Relaxed structures: C2/c Y2SiO5(20-1) on P-4m2 CdZnTe2(100) [zincblende (110)]

2 cells of Y2SiO5(20-1) on 4 of CdZnTe2(100), with [010] along [001]; the film is strained by −0.9% and −4.8% in the plane and +1.8% along its normal. The learned potential PET-MAD placed the film on the substrate, for up to three pairs of terminations. DFT then relaxed up to 6 Å on each side of the interface, with the rest of the substrate held and the rest of the film rigid, and the same atoms of each slab alone.

The interface (20 Cd, 120 O, 24 Si, 40 Te, 48 Y and 20 Zn atoms), relaxed in r2SCAN+rVV10:
272
Lattice="0 6.3806 0 -17.722 0 0 0 0 56" pbc="T T F"
Te -15.511 4.465 6.594
Te -11.08 4.465 6.594
Te -6.65 4.465 6.594
Te -2.219 4.465 6.594
Cd -13.295 5.92 7.313
Cd -8.865 5.92 7.313
Cd -4.434 5.92 7.313
Cd -0.004 5.92 7.313
Zn -15.509 3.23 8.9
Zn -11.079 3.23 8.9
Zn -6.648 3.23 8.9
Zn -2.218 3.23 8.9
Te -13.294 1.747 8.959
Te -8.864 1.747 8.959
Te -4.434 1.747 8.959
Te -0.003 1.747 8.959
Cd -13.292 0 11.163
Cd -8.861 0 11.163
Cd -4.431 0 11.163
Cd 0 0 11.163
Te -15.507 4.653 11.163
Te -11.076 4.653 11.163
Te -6.646 4.653 11.163
Te -2.215 4.653 11.163
Te -13.292 1.727 13.379
Te -8.861 1.727 13.379
Te -4.431 1.727 13.379
Te 0 1.727 13.379
Zn -15.507 3.19 13.379
Zn -11.076 3.19 13.379
Zn -6.646 3.19 13.379
Zn -2.215 3.19 13.379
Cd -13.292 0 15.594
Cd -8.861 0 15.594
Cd -4.431 0 15.594
Cd 0 0 15.594
Te -15.507 4.653 15.594
Te -11.076 4.653 15.594
Te -6.646 4.653 15.594
Te -2.215 4.653 15.594
Te -13.292 1.727 17.809
Te -8.861 1.727 17.809
Te -4.431 1.727 17.809
Te 0 1.727 17.809
Zn -15.507 3.19 17.809
Zn -11.076 3.19 17.809
Zn -6.646 3.19 17.809
Zn -2.215 3.19 17.809
Cd -13.292 0 20.024
Cd -8.861 0 20.024
Cd -4.431 0 20.024
Cd 0 0 20.024
Te -15.507 4.653 20.024
Te -11.076 4.653 20.024
Te -6.646 4.653 20.024
Te -2.215 4.653 20.024
Te -13.318 1.726 22.235
Te -8.88 1.706 22.234
Te -4.412 1.737 22.191
Zn -15.533 3.204 22.232
Zn -11.12 3.167 22.197
Zn -6.65 3.154 22.219
Te -0.001 1.722 22.278
Zn -2.172 3.206 22.269
Cd -4.446 6.224 24.243
Te -15.577 4.851 24.314
Cd -8.762 6.181 24.286
Te -11.133 4.664 24.403
Te -6.615 4.433 24.526
Te -2.127 4.711 24.487
Cd -13.354 0.114 24.55
Cd -0.023 0.228 24.681
Zn -11.081 2.569 25.959
Te -4.264 1.446 26.483
Zn -6.697 2.514 26.464
Te -13.511 2.014 26.64
Te -9.016 1.217 26.675
Zn -2.315 3.31 26.694
Zn -15.697 3.757 26.67
Te -17.677 1.985 26.897
O -16.133 5.111 27.922
O -6.696 3.02 28.363
O -2.589 3.573 28.681
O -11.425 0.389 28.942
Y -2.213 1.334 29.092
Y -11.017 4.704 29.118
O -13.311 4.83 29.245
Y -13.54 0.588 29.448
Y -4.738 3.791 29.438
Si -16.699 5.435 29.361
O -9.105 3.427 29.463
O -0.423 6.249 29.51
Si -7.684 2.599 29.577
O -5.814 5.759 29.593
O -4.371 1.725 29.686
O -14.65 2.516 29.745
O -3.271 5.947 30.023
O -12.024 2.958 30.137
O -8.114 1.146 30.169
Si -4.708 0.306 30.344
Y -16.74 1.942 30.312
Si -13.544 3.584 30.259
O -17.027 4.16 30.333
O -15.659 6.344 30.26
Y -7.835 5.304 30.409
Y -10.504 1.402 30.589
Y -1.666 4.482 30.575
O -1.223 2.254 30.81
O -6.849 3.265 30.832
O -10.035 5.55 30.873
O -12.601 0.764 31.523
O -3.752 3.915 31.527
O -13.95 4.018 31.756
O -5.175 0.54 31.858
O -16.517 2.385 32.409
Y -16.032 4.645 32.512
O -7.705 5.674 32.47
Y -7.153 1.531 32.57
O -9.66 1.234 32.785
O -0.803 4.353 32.786
Si -13.023 0.518 33.05
O -2.106 0.213 33.119
Y -0.982 2.14 33.07
Si -4.124 3.697 33.073
Y -9.868 5.411 33.101
O -10.952 3.462 33.152
O -14.478 6.181 33.26
O -5.54 2.923 33.354
O -8.383 3.196 33.628
O -17.263 6.357 33.568
Si -9.841 2.487 33.822
O -3 2.781 33.818
Y -13.042 4.015 33.835
Si -0.991 5.626 33.803
O -11.923 5.979 33.824
Y -4.181 0.83 33.852
O -13.205 1.801 34.03
O -4.344 4.992 34.03
Y -15.681 1.524 34.273
Y -6.82 4.715 34.273
O -6.352 0.561 34.445
O -15.213 3.752 34.445
O -0.028 2.158 35.122
O -8.889 5.348 35.122
O -10.228 2.15 35.346
O -1.367 5.34 35.346
O -3.913 0.571 36.018
O -12.774 3.761 36.018
Y -12.3 1.528 36.193
Y -3.439 4.718 36.193
O -14.768 1.8 36.434
O -5.907 4.991 36.434
Y -6.085 0.812 36.639
Si -0.415 2.472 36.644
Y -14.945 4.002 36.639
Si -9.277 5.662 36.644
O -7.196 2.761 36.7
O -16.057 5.952 36.7
O -1.875 3.166 36.845
O -10.736 6.356 36.845
O -4.63 3.014 37.221
O -13.491 6.204 37.221
O -8.168 0.232 37.366
Si -14.95 0.52 37.425
Y -9.278 2.182 37.429
O -17.029 3.423 37.366
Si -6.088 3.71 37.425
Y -0.417 5.372 37.429
O -0.597 1.193 37.637
O -9.458 4.384 37.637
Y -3.064 1.465 37.876
Y -11.925 4.655 37.876
O -11.45 2.422 38.05
O -2.589 5.613 38.05
O -5.136 0.841 38.722
O -13.997 4.031 38.722
O -15.337 0.832 38.946
O -6.476 4.022 38.946
O -9.012 2.427 39.625
O -0.151 5.617 39.625
Y -17.404 1.464 39.797
Y -8.543 4.654 39.797
O -2.156 1.192 40.04
O -11.017 4.382 40.04
Si -5.52 0.525 40.244
Si -14.381 3.715 40.244
O -12.289 0.227 40.312
Y -11.187 2.181 40.251
O -3.428 3.417 40.312
Y -2.326 5.371 40.251
O -15.828 2.991 40.46
O -6.967 6.182 40.46
O -0.872 3.188 40.819
O -9.733 6.379 40.819
Y -14.376 0.812 41.025
Si -2.321 2.469 41.033
O -13.274 2.767 40.965
Y -5.515 4.002 41.025
Si -11.182 5.66 41.033
O -4.412 5.957 40.965
O -5.683 1.801 41.238
O -14.544 4.992 41.238
Y -8.159 1.524 41.481
Y -17.02 4.715 41.481
O -16.551 0.561 41.652
O -7.69 3.752 41.652
O -10.227 2.158 42.33
O -1.366 5.348 42.33
O -2.706 2.15 42.554
O -11.567 5.34 42.554
O -14.112 0.571 43.225
O -5.251 3.761 43.225
Y -4.777 1.528 43.4
Y -13.638 4.718 43.4
O -7.245 1.8 43.641
O -16.106 4.991 43.641
Y -16.284 0.812 43.846
Y -7.423 4.002 43.846
Si -10.615 2.472 43.851
O -17.395 2.761 43.908
Si -1.754 5.662 43.851
O -8.534 5.952 43.908
O -12.074 3.166 44.053
O -3.213 6.356 44.053
O -14.848 2.965 44.321
O -5.987 6.155 44.321
O -0.646 0.277 44.478
O -9.507 3.467 44.478
Si -7.414 0.504 44.63
Y -1.732 2.202 44.577
Si -16.275 3.694 44.63
Y -10.593 5.392 44.577
O -10.776 1.227 44.923
O -1.915 4.418 44.923
Y -13.282 1.513 45.11
Y -4.421 4.703 45.11
O -3.916 2.459 45.252
O -12.777 5.649 45.252
O -15.3 0.74 45.907
O -6.439 3.931 45.907
O -7.75 0.657 46.187
O -16.61 3.847 46.187
O -1.54 2.265 46.806
O -10.401 5.455 46.806
O -13.411 3.008 46.909
O -4.55 6.198 46.909
Y -9.877 1.26 47.173
Y -1.016 4.45 47.173
Si -15.791 0.198 47.34
Y -3.744 1.956 47.302
O -8.499 2.93 47.316
Si -6.929 3.389 47.34
Y -12.605 5.146 47.302
O -17.36 6.12 47.316
O -12.178 0.912 47.881
O -5.872 2.303 47.904
O -3.317 4.102 47.881
O -14.733 5.493 47.904
Y -6.664 0.255 48.232
Y -15.525 3.446 48.232
Si -12.657 2.418 48.29
Si -3.796 5.608 48.29
O -2.382 0.098 48.353
O -11.243 3.288 48.353
O -15.985 1.363 48.45
Y -0.522 1.397 48.485
Y -9.383 4.587 48.485
O -7.124 4.553 48.45
O -8.83 0.284 48.801
O -17.691 3.475 48.801
O -13.683 2.863 49.416
O -4.822 6.053 49.416

The strained slab of C2/c Y2SiO5(20-1) alone (120 O, 24 Si and 48 Y atoms), relaxed in r2SCAN+rVV10:
192
Lattice="0 6.3806 0 -17.722 0 0 0 0 34.56" pbc="T T F"
O -6.762 2.865 6.715
O -15.621 6.053 6.715
O -11.616 0.253 7.319
O -2.756 3.443 7.32
Y -2.216 1.371 7.633
Y -11.077 4.561 7.633
O -4.472 1.338 7.668
O -13.333 4.529 7.669
O -0.351 0.084 7.759
Si -7.795 2.408 7.83
O -9.214 3.271 7.76
Si -16.656 5.6 7.83
Y -13.778 0.233 7.903
Y -4.918 3.423 7.904
O -8.274 0.897 8.22
O -14.582 2.272 8.225
O -17.136 4.09 8.223
O -5.72 5.461 8.227
Si -4.666 0.177 8.782
Y -16.716 1.946 8.816
O -11.96 2.893 8.795
Si -13.527 3.367 8.782
Y -7.855 5.135 8.816
O -3.098 6.085 8.795
Y -10.564 1.236 8.937
Y -1.704 4.426 8.938
O -7.05 2.99 9.216
O -15.91 6.183 9.216
O -1.192 2.244 9.312
O -10.052 5.434 9.312
O -12.664 0.597 9.952
O -3.803 3.787 9.952
O -5.157 0.732 10.208
O -14.018 3.921 10.209
O -16.541 2.455 10.859
O -7.68 5.645 10.858
Y -7.175 1.504 11.019
Y -16.036 4.694 11.018
O -9.672 1.232 11.177
O -0.811 4.422 11.177
Si -13.01 0.487 11.515
Si -4.149 3.678 11.515
O -2.099 0.284 11.631
Y -1.003 2.205 11.552
O -10.96 3.475 11.631
Y -9.864 5.396 11.551
O -5.581 2.938 11.806
O -14.442 6.128 11.806
O -8.389 3.185 12.065
O -17.251 6.375 12.064
Si -9.85 2.474 12.249
Si -0.989 5.664 12.249
Y -4.182 0.826 12.283
O -3.029 2.794 12.303
Y -13.044 4.017 12.283
O -11.89 5.985 12.303
O -13.2 1.794 12.466
O -4.339 4.984 12.466
Y -15.676 1.517 12.71
Y -6.815 4.707 12.71
O -6.347 0.554 12.881
O -15.208 3.744 12.881
O -0.023 2.15 13.559
O -8.884 5.34 13.559
O -10.223 2.142 13.783
O -1.363 5.333 13.783
O -3.908 0.563 14.454
O -12.769 3.753 14.454
Y -12.295 1.52 14.629
Y -3.434 4.71 14.629
O -14.763 1.793 14.87
O -5.902 4.983 14.87
Y -6.08 0.804 15.075
Si -0.411 2.464 15.08
O -7.191 2.753 15.136
Y -14.941 3.994 15.075
Si -9.272 5.654 15.08
O -16.052 5.944 15.136
O -1.87 3.159 15.281
O -10.731 6.349 15.281
O -4.625 3.006 15.657
O -13.486 6.197 15.657
O -8.163 0.225 15.803
O -17.024 3.415 15.803
Si -14.945 0.512 15.861
Y -9.273 2.174 15.865
Si -6.084 3.703 15.861
Y -0.412 5.364 15.865
O -0.592 1.186 16.074
O -9.453 4.376 16.074
Y -3.059 1.457 16.313
Y -11.92 4.648 16.313
O -11.445 2.415 16.486
O -2.584 5.605 16.486
O -5.131 0.833 17.158
O -13.992 4.023 17.158
O -15.332 0.824 17.382
O -6.471 4.015 17.382
O -9.008 2.419 18.061
O -0.147 5.61 18.061
Y -17.399 1.456 18.233
Y -8.538 4.646 18.233
O -2.151 1.184 18.476
O -11.012 4.374 18.476
O -12.284 0.219 18.748
Si -5.515 0.517 18.68
Y -11.182 2.173 18.688
O -3.423 3.41 18.748
Si -14.376 3.707 18.68
Y -2.321 5.363 18.688
O -15.823 2.984 18.896
O -6.962 6.174 18.896
O -0.867 3.181 19.255
O -9.728 6.371 19.255
O -13.269 2.759 19.401
O -4.408 5.949 19.401
Y -14.371 0.804 19.461
Si -2.316 2.462 19.469
Y -5.51 3.995 19.461
Si -11.177 5.652 19.469
O -5.678 1.794 19.674
O -14.539 4.984 19.674
Y -8.154 1.517 19.917
Y -17.015 4.707 19.917
O -16.546 0.554 20.089
O -7.685 3.744 20.089
O -10.223 2.15 20.766
O -1.361 5.34 20.766
O -2.701 2.142 20.99
O -11.562 5.333 20.99
O -14.107 0.563 21.662
O -5.246 3.753 21.662
Y -4.772 1.52 21.837
Y -13.633 4.71 21.837
O -7.24 1.793 22.077
O -16.101 4.983 22.077
Y -16.279 0.804 22.283
Si -10.61 2.464 22.288
O -17.39 2.753 22.344
Y -7.418 3.994 22.283
Si -1.749 5.654 22.288
O -8.53 5.944 22.344
O -12.07 3.159 22.489
O -3.209 6.349 22.489
O -14.843 2.957 22.757
O -5.982 6.147 22.757
O -0.641 0.269 22.914
O -9.502 3.459 22.914
Y -1.727 2.194 23.013
Y -10.588 5.384 23.013
Si -7.409 0.496 23.066
Si -16.27 3.686 23.066
O -10.771 1.22 23.36
O -1.91 4.41 23.36
Y -13.277 1.505 23.546
Y -4.416 4.695 23.546
O -3.911 2.451 23.689
O -12.772 5.641 23.689
O -15.295 0.733 24.344
O -6.434 3.923 24.344
O -7.745 0.649 24.624
O -16.606 3.839 24.624
O -1.535 2.257 25.242
O -10.396 5.447 25.242
O -13.406 3 25.345
O -4.545 6.191 25.345
Y -9.872 1.252 25.61
Y -1.011 4.442 25.61
Y -3.739 1.948 25.738
Y -12.6 5.139 25.738
Si -15.786 0.191 25.776
O -8.494 2.922 25.752
Si -6.925 3.381 25.776
O -17.355 6.113 25.752
O -12.173 0.904 26.318
O -5.867 2.295 26.341
O -3.312 4.094 26.318
O -14.728 5.485 26.341
Y -6.659 0.247 26.668
Si -12.652 2.41 26.726
Y -15.52 3.438 26.668
Si -3.791 5.6 26.726
O -2.377 0.09 26.79
O -11.238 3.28 26.79
O -15.98 1.355 26.887
Y -0.517 1.389 26.922
O -7.119 4.545 26.887
Y -9.378 4.579 26.922
O -8.825 0.277 27.237
O -17.686 3.467 27.237
O -13.678 2.855 27.853
O -4.817 6.045 27.853

The interface (20 Cd, 120 O, 24 Si, 40 Te, 48 Y and 20 Zn atoms), relaxed in r2SCAN+rVV10:
272
Lattice="0 6.3806 0 -17.722 0 0 0 0 57.6" pbc="T T F"
Te -13.293 1.645 7.213
Te -8.863 1.645 7.213
Te -4.432 1.645 7.213
Te -0.002 1.645 7.213
Zn -15.51 2.778 8.002
Zn -11.079 2.778 8.002
Zn -6.649 2.778 8.002
Zn -2.219 2.778 8.002
Cd -13.29 0.088 9.557
Cd -8.86 0.088 9.557
Cd -4.429 0.088 9.557
Cd 0.002 0.088 9.557
Te -15.507 4.718 9.726
Te -11.077 4.718 9.726
Te -6.646 4.718 9.726
Te -2.216 4.718 9.726
Te -13.292 1.727 11.881
Te -8.861 1.727 11.881
Te -4.431 1.727 11.881
Te 0 1.727 11.881
Zn -15.507 3.19 11.881
Zn -11.076 3.19 11.881
Zn -6.646 3.19 11.881
Zn -2.215 3.19 11.881
Cd -13.292 0 14.097
Cd -8.861 0 14.097
Cd -4.431 0 14.097
Cd 0 0 14.097
Te -15.507 4.653 14.097
Te -11.076 4.653 14.097
Te -6.646 4.653 14.097
Te -2.215 4.653 14.097
Te -13.292 1.727 16.312
Te -8.861 1.727 16.312
Te -4.431 1.727 16.312
Te 0 1.727 16.312
Zn -15.507 3.19 16.312
Zn -11.076 3.19 16.312
Zn -6.646 3.19 16.312
Zn -2.215 3.19 16.312
Cd -13.292 0 18.527
Cd -8.861 0 18.527
Cd -4.431 0 18.527
Cd 0 0 18.527
Te -15.507 4.653 18.527
Te -11.076 4.653 18.527
Te -6.646 4.653 18.527
Te -2.215 4.653 18.527
Te -13.292 1.727 20.742
Te -8.861 1.727 20.742
Te -4.431 1.727 20.742
Te 0 1.727 20.742
Zn -15.507 3.19 20.742
Zn -11.076 3.19 20.742
Zn -6.646 3.19 20.742
Zn -2.215 3.19 20.742
Cd -13.266 0.024 22.948
Te -2.247 4.646 22.909
Te -15.488 4.651 22.927
Te -6.646 4.677 22.927
Cd -0.008 6.329 22.919
Cd -4.457 0.021 22.98
Cd -8.826 0.078 23.024
Te -11.041 4.706 22.963
Zn -2.332 3.059 24.99
Te -13.232 1.858 25.128
Zn -15.61 3.097 25.071
Te -0.069 1.61 25.168
Te -8.765 1.907 25.17
Zn -10.961 3.329 25.239
Zn -6.504 3.376 25.227
Te -4.489 1.599 25.29
Cd -13.263 5.923 26.567
Te -15.534 4.538 27.233
Cd -0.16 6.097 27.215
Cd -8.664 0.173 27.307
Te -2.285 4.205 27.287
Te -6.583 4.672 27.488
Te -10.89 4.823 27.489
Cd -4.225 6.23 27.578
O -8.39 1.319 29.217
O -0.621 0.163 29.304
O -4.272 0.763 29.655
O -13.03 3.75 29.891
Y -3.852 2.953 29.963
Y -12.598 5.854 30.091
Y -15.136 3.612 30.314
Si -0.789 5.26 30.297
O -14.881 5.727 30.346
Y -6.42 0.561 30.376
O -10.749 0.906 30.441
O -6.069 2.659 30.389
O -17.434 4.048 30.386
O -2.27 4.56 30.374
Si -9.324 1.746 30.462
O -16.109 1.671 30.647
O -7.445 4.986 30.694
O -9.764 3.216 30.997
O -4.872 4.669 31.041
Y -0.521 1.959 31.057
O -13.545 1.213 31.171
Si -15.065 0.629 31.306
Si -6.329 3.974 31.283
Y -9.477 5.422 31.364
O -2.731 1.994 31.633
Y -12.094 2.823 31.566
Y -3.348 6.168 31.607
O -8.47 1.122 31.736
O -0.847 6.138 31.684
O -11.651 5.08 31.857
O -5.417 0.414 32.475
O -14.258 3.471 32.456
O -15.559 0.282 32.79
O -6.721 3.599 32.791
O -0.345 1.962 33.292
O -9.277 5.025 33.425
Y -8.735 2.783 33.532
Y -17.649 6.061 33.655
O -2.422 0.029 33.841
O -11.23 3.069 33.763
Y -2.513 2.243 33.938
Si -5.729 0.635 34.039
Si -14.634 3.776 33.981
O -3.701 4.148 34.042
O -12.523 0.847 34.14
Y -11.45 5.267 34.071
O -16.096 4.481 34.211
O -7.151 1.381 34.359
O -9.958 1.118 34.609
O -1.167 4.332 34.571
O -4.58 1.575 34.71
O -13.526 4.718 34.721
Y -14.604 0.311 34.816
Si -11.414 1.824 34.808
Y -5.762 3.496 34.824
Si -2.606 5.098 34.786
O -14.792 2.523 35.011
O -5.931 5.714 35.011
Y -17.268 2.8 35.255
Y -8.407 5.991 35.255
O -16.799 0.573 35.426
O -7.939 3.763 35.426
O -1.615 2.167 36.103
O -10.476 5.357 36.103
O -11.815 2.175 36.328
O -2.954 5.365 36.328
O -14.36 0.564 36.999
O -5.499 3.754 36.999
Y -13.887 2.797 37.174
Y -5.026 5.987 37.174
O -16.355 2.525 37.415
O -7.494 5.715 37.415
Y -16.532 0.323 37.62
Si -2.002 1.853 37.625
Y -7.671 3.513 37.62
Si -10.863 5.043 37.625
O -8.783 1.564 37.681
O -17.644 4.754 37.681
O -3.462 1.159 37.826
O -12.323 4.349 37.826
O -6.217 1.311 38.202
O -15.078 4.501 38.202
O -0.894 0.902 38.348
O -9.755 4.092 38.348
Si -7.675 0.614 38.406
Y -10.865 2.143 38.41
Si -16.537 3.805 38.406
Y -2.004 5.333 38.41
O -2.183 3.131 38.618
O -11.044 6.322 38.618
Y -4.651 2.86 38.858
Y -13.512 6.05 38.858
O -13.037 1.902 39.031
O -4.176 5.093 39.031
O -15.584 0.294 39.703
O -6.723 3.484 39.703
O -8.063 0.302 39.927
O -16.924 3.493 39.927
O -10.599 1.898 40.606
O -1.738 5.088 40.606
Y -1.269 2.861 40.778
Y -10.13 6.052 40.778
O -3.743 3.133 41.021
O -12.604 6.324 41.021
Si -15.968 0.61 41.225
Y -12.774 2.144 41.232
Si -7.107 3.8 41.225
Y -3.913 5.335 41.232
O -5.015 0.907 41.293
O -13.876 4.098 41.293
O -17.415 1.333 41.441
O -8.554 4.524 41.441
O -2.459 1.136 41.8
O -11.32 4.327 41.8
O -14.861 1.558 41.946
O -5.999 4.748 41.946
Y -7.102 0.323 42.006
Si -3.908 1.856 42.014
Y -15.963 3.513 42.006
Si -12.769 5.046 42.014
O -7.269 2.523 42.219
O -16.131 5.714 42.219
Y -9.746 2.8 42.462
Y -0.885 5.991 42.462
O -9.277 0.573 42.633
O -0.416 3.763 42.633
O -11.814 2.167 43.311
O -2.953 5.357 43.311
O -4.293 2.175 43.535
O -13.154 5.365 43.535
O -6.838 0.564 44.207
O -15.699 3.754 44.207
Y -6.364 2.797 44.381
Y -15.225 5.987 44.381
O -8.832 2.525 44.622
O -17.693 5.715 44.622
Y -9.01 0.323 44.828
Si -12.202 1.853 44.833
Y -0.149 3.513 44.828
Si -3.341 5.043 44.833
O -1.26 1.564 44.889
O -10.121 4.754 44.889
O -13.661 1.159 45.034
O -4.8 4.349 45.034
O -16.435 1.36 45.302
O -7.574 4.551 45.302
O -11.094 0.858 45.459
O -2.232 4.048 45.459
Si -0.14 0.631 45.611
Y -3.319 2.123 45.558
Si -9.001 3.821 45.611
Y -12.18 5.313 45.558
O -12.363 3.098 45.904
O -3.502 6.288 45.904
Y -14.869 2.812 46.091
Y -6.008 6.002 46.091
O -5.503 1.866 46.234
O -14.364 5.057 46.234
O -8.026 0.394 46.888
O -16.887 3.584 46.888
O -0.475 0.478 47.168
O -9.336 3.668 47.168
O -3.127 2.06 47.787
O -11.988 5.25 47.787
O -14.998 1.317 47.89
O -6.137 4.507 47.89
Y -11.464 3.065 48.155
Y -2.603 6.255 48.155
Si -8.516 0.936 48.321
O -10.086 1.395 48.297
Y -5.331 2.369 48.283
Si -17.378 4.127 48.321
O -1.225 4.585 48.297
Y -14.192 5.559 48.283
O -4.904 0.223 48.862
O -7.459 2.022 48.886
O -13.765 3.413 48.862
O -16.32 5.213 48.886
Y -17.112 0.879 49.213
Y -8.251 4.07 49.213
O -12.83 1.037 49.335
Si -14.244 1.907 49.271
O -3.969 4.227 49.335
Si -5.383 5.098 49.271
O -17.572 2.962 49.431
O -8.711 6.153 49.431
Y -2.108 2.928 49.466
Y -10.97 6.118 49.466
O -1.556 0.85 49.782
O -10.417 4.041 49.782
O -15.269 1.462 50.397
O -6.408 4.652 50.397
